Relaxed point defects in InGa7As8 (F-43m)

Each is one defect in a periodic cell, named by the atoms that it adds and removes. Nearby atoms may have rearranged, and its site needn't be the most stable one. Unless it was free, the lattice is the bulk crystal's, which may come from another functional.

Ge in place of one As atom (As63Ga56GeIn8, charge -1), relaxed in r2SCAN:
128
Lattice="-11.448 0 11.448 0 11.448 11.448 -11.448 11.448 0" pbc="T T T"
In -0.007 0.007 -0.001
Ga -0.003 2.864 2.866
Ga -2.865 5.72 2.859
Ga -5.724 8.582 2.862
Ga -8.585 11.441 2.865
As -4.296 4.289 4.295
As -7.159 7.151 4.293
As -10.02 10.014 4.295
As -12.882 12.876 4.293
Ga -5.727 5.721 5.725
Ga -8.59 8.582 5.729
Ga -2.864 8.585 5.723
Ga -11.45 11.447 5.734
Ga -14.312 14.304 5.728
Ga -8.586 14.312 5.733
As -12.877 10.018 7.14
As -7.157 4.289 7.155
As -9.967 7.208 7.213
As -4.293 7.153 7.157
As -7.209 9.963 7.21
As -15.687 12.929 7.215
As -10.016 12.878 7.155
As -12.932 15.686 7.21
Ga -8.592 5.719 8.586
Ga -11.463 8.585 8.588
Ga -5.727 8.584 8.587
Ga -14.312 11.429 8.586
Ga -8.591 11.444 8.59
Ga -2.865 11.446 8.586
Ga -17.173 14.304 8.588
Ga -11.448 14.305 8.588
Ga -14.312 17.165 8.589
Ga -8.576 17.165 8.588
Ga -11.447 20.032 8.589
As -10.022 4.289 10.021
As -12.884 7.14 10.016
As -7.218 7.211 9.96
As -15.757 10.017 10.022
As -9.969 9.958 9.964
As -4.297 10.015 10.021
As -18.608 12.875 10.02
As -12.943 12.933 9.955
As -7.157 12.876 10.017
As -15.692 15.685 9.967
As -10.019 15.738 10.019
As -12.881 18.599 10.019
Ga -8.587 2.861 11.45
Ga -11.453 5.735 11.445
Ga -14.31 8.584 11.437
Ga -17.164 11.446 11.449
In -11.452 11.454 11.448
Ga -14.311 14.306 11.449
Ga -2.875 14.31 11.448
Ga -8.59 20.025 11.449
In -5.729 5.731 11.453
Ga -8.591 8.587 11.451
Ga -5.729 11.448 11.453
Ga -8.585 14.308 11.451
Ga -11.448 17.167 11.451
Ga -14.312 20.03 11.453
As -12.879 4.291 12.876
As -10.017 7.15 12.881
As -15.687 7.208 12.933
As -18.604 10.015 12.878
As -12.934 9.958 12.932
As -7.153 10.01 12.882
As -21.41 12.933 12.941
As -15.742 12.877 12.881
As -9.959 12.932 12.939
As -4.292 12.876 12.883
As -18.66 15.684 12.936
As -12.881 15.738 12.88
As -7.205 15.687 12.933
As -10.017 18.6 12.882
As -15.685 18.657 12.942
As -12.933 21.411 12.934
Ga -8.586 5.729 14.314
Ga -11.447 8.585 14.308
Ga -14.309 11.443 14.309
Ga -8.586 11.442 14.312
Ga -2.873 11.441 14.313
Ga -17.165 14.309 14.311
Ga -11.447 14.308 14.312
Ga -5.728 14.304 14.31
Ga -14.311 17.166 14.323
Ga -8.59 17.162 14.311
Ga -17.172 20.032 14.328
Ga -11.449 20.025 14.309
As -12.939 7.211 15.682
As -15.691 9.963 15.689
As -10.016 10.01 15.745
As -18.665 12.938 15.682
As -12.882 12.876 15.74
As -7.211 12.93 15.688
As -21.412 15.686 15.69
As -15.754 15.736 15.741
As -9.969 15.688 15.695
As -18.605 18.587 15.744
As -12.939 18.675 15.676
As -15.674 21.409 15.689
In -11.447 5.733 17.174
Ga -11.446 11.447 17.169
In -17.174 11.459 17.174
Ga -14.309 14.318 17.171
Ga -8.591 14.304 17.171
Ga -17.137 17.202 17.208
In -11.473 17.177 17.173
Ga -20.021 20.032 17.175
Ga -14.343 19.999 17.202
In -17.176 22.88 17.177
As -12.878 10.015 18.602
As -10.018 12.876 18.607
As -18.604 15.739 18.592
Ge -15.74 18.608 18.605
As -15.684 12.938 18.664
As -12.934 15.679 18.672
As -21.406 18.658 18.665
As -18.662 21.408 18.678
Ga -8.59 11.442 20.029
Ga -17.175 14.32 20.038
Ga -11.45 14.307 20.026
Ga -14.348 17.196 20
Ga -17.143 19.997 20.004
As -12.942 12.938 21.407
As -15.677 15.682 21.413
As -18.672 18.674 21.407
As -21.415 21.411 21.417
In -17.177 17.178 22.877

One Ga vacancy (As32Ga27In4), relaxed in r2SCAN:
63
Lattice="0 11.448 0 -11.448 0 0 0 0 11.448" pbc="T T T"
Ga -11.418 5.727 0.003
In -5.754 5.665 0.021
Ga -2.762 8.686 0.027
In -10.665 0.48 0.48
As -4.3 1.423 1.422
As -7.344 4.104 1.41
As -10.019 7.178 1.418
As -7.141 9.976 1.398
As -1.263 10.166 1.389
As -1.474 4.323 1.474
As -4.213 7.227 1.452
Ga -8.784 11.377 2.644
As -11.437 2.753 2.753
Ga -5.799 2.825 2.825
Ga -8.621 5.677 2.788
Ga -5.713 8.568 2.849
Ga -0.04 8.622 2.837
Ga -2.814 11.431 2.792
Ga -2.92 5.753 2.908
As -7.344 1.41 4.104
As -10.05 4.228 4.227
As -1.514 7.239 4.235
As -4.22 9.978 4.209
As -1.474 1.475 4.323
As -4.362 4.273 4.272
As -7.184 7.113 4.256
As -10.036 9.987 4.29
Ga -11.418 0.004 5.726
In -5.754 0.021 5.665
Ga -8.621 2.788 5.676
Ga -5.754 5.716 5.715
Ga -8.581 8.564 5.708
Ga -2.873 8.613 5.738
Ga -2.92 2.909 5.752
In -0.055 5.763 5.762
As -7.184 4.257 7.113
As -4.295 7.143 7.143
As -10.019 1.419 7.178
As -4.213 1.453 7.226
As -1.514 4.236 7.239
As -9.967 7.236 7.236
As -7.187 9.935 7.174
As -1.424 10.04 7.168
Ga -5.713 2.85 8.567
Ga -0.04 2.837 8.621
Ga -8.581 5.708 8.564
Ga -2.873 5.739 8.613
Ga -5.697 8.581 8.58
Ga -8.568 11.386 8.576
Ga -2.762 0.028 8.686
Ga -11.428 8.654 8.654
As -7.187 7.175 9.934
As -7.141 1.399 9.975
As -4.22 4.21 9.977
As -10.035 4.291 9.986
As -1.424 7.169 10.04
As -4.259 10.018 10.018
As -9.978 10.067 10.066
As -1.263 1.389 10.166
Ga -8.784 2.645 11.376
Ga -2.814 2.792 11.43
Ga -8.567 8.576 11.386
Ga -5.719 11.43 11.43
